Relaxed surfaces of ErNiMg (P-62m)

Miller indices refer to the conventional cell with roughly a = 7.3 Å, c = 3.7 Å. A slab's termination, or an adsorbate's site, needn't be the most stable one. Unless it was free, the lattice is the bulk crystal's, which may come from another functional.

A (11-21) slab (12 Er, 12 Mg and 12 Ni atoms), relaxed in r2SCAN with the first 18 atoms held:
36
Lattice="8.1833 0 0 -1.3673 8.0683 0 0 0 24.5379" pbc="T T F"
Mg 3.318 3.927 10.275
Ni 5 5.918 10.311
Er 1.314 1.556 10.77
Mg 6.501 0.364 10.988
Mg -0.727 6.471 10.988
Er 6.314 3.475 11.399
Er 2.371 6.806 11.399
Ni 4.092 1.614 11.628
Ni 0.908 4.304 11.628
Ni 0 0 12.946
Mg 5.134 6.077 12.91
Er 3.131 3.706 13.405
Mg 2.456 0.552 13.623
Mg 0.134 2.514 13.623
Er 5.554 0.888 14.034
Er -0.053 5.625 14.034
Ni 5.908 3.764 14.263
Ni 2.724 6.454 14.263
Mg 1.428 1.69 7.541
Ni 3.023 3.578 7.902
Mg 5.585 4.193 8.208
Mg 3.2 6.207 8.208
Er 6.308 7.467 8.35
Er 4.401 1.322 8.918
Er 0.568 4.56 8.918
Ni 7.259 2.067 9.034
Ni 0.825 7.502 9.034
Mg 0.133 0.157 15.641
Ni 1.817 2.151 15.551
Er 4.959 5.87 15.935
Mg 4.203 2.655 16.364
Mg 1.915 4.588 16.364
Er 7.347 3.069 16.494
Er 1.798 7.757 16.494
Ni 5.817 0.564 16.551
Ni -0.416 5.829 16.551

A (0001) slab (9 Er, 9 Mg and 9 Ni atoms), relaxed in r2SCAN with the first 9 atoms held:
27
Lattice="7.2183 0 0 -3.6092 6.2512 0 0 0 24.918" pbc="T T F"
Mg 1.755 0 11.495
Mg -0.877 1.52 11.495
Ni 3.609 2.084 11.495
Ni 0 4.167 11.495
Mg 2.732 4.731 11.495
Ni 0 0 13.423
Er 4.238 0 13.423
Er 1.49 2.581 13.423
Er -2.119 3.67 13.423
Mg 1.948 0 7.532
Mg -0.974 1.687 7.532
Mg 2.635 4.564 7.532
Ni 3.609 2.084 8.07
Ni 0 4.167 8.07
Ni 0 0 9.315
Er 4.309 0 9.622
Er 1.454 2.519 9.622
Er -2.155 3.732 9.622
Mg 1.756 0 15.329
Mg -0.878 1.521 15.329
Mg 2.731 4.73 15.329
Ni 3.609 2.084 15.512
Ni 0 4.167 15.512
Er 4.317 0 17.143
Er 1.45 2.512 17.143
Er -2.159 3.739 17.143
Ni 0 0 17.211
